Relaxed crystal structures

Ni2TiSn (P4/mmm), relaxed in r2SCAN:
{"group": "P4/mmm", "cell": {"a": 3.155, "c": 5.831}, "sites": [["Ni", "2g", 0, 0, 0.2158], ["Ti", "1c", 0.5, 0.5, 0], ["Sn", "1d", 0.5, 0.5, 0.5]]}

Ni2TiIn (Pmma), relaxed in r2SCAN:
{"group": "Pmma", "cell": {"a": 4.345, "b": 3.039, "c": 8.668}, "sites": [["Ni", "2e", 0.25, 0, 0.0939], ["Ni", "2e", 0.25, 0, 0.634], ["Ti", "2f", 0.25, 0.5, 0.872], ["In", "2f", 0.25, 0.5, 0.3626]]}

TiNi2Hg (Pmma), relaxed in r2SCAN:
{"group": "Pmma", "cell": {"a": 4.277, "b": 3.1, "c": 8.516}, "sites": [["Ni", "2e", 0.25, 0, 0.0905], ["Ni", "2e", 0.25, 0, 0.6353], ["Ti", "2f", 0.25, 0.5, 0.8672], ["Hg", "2f", 0.25, 0.5, 0.3625]]}
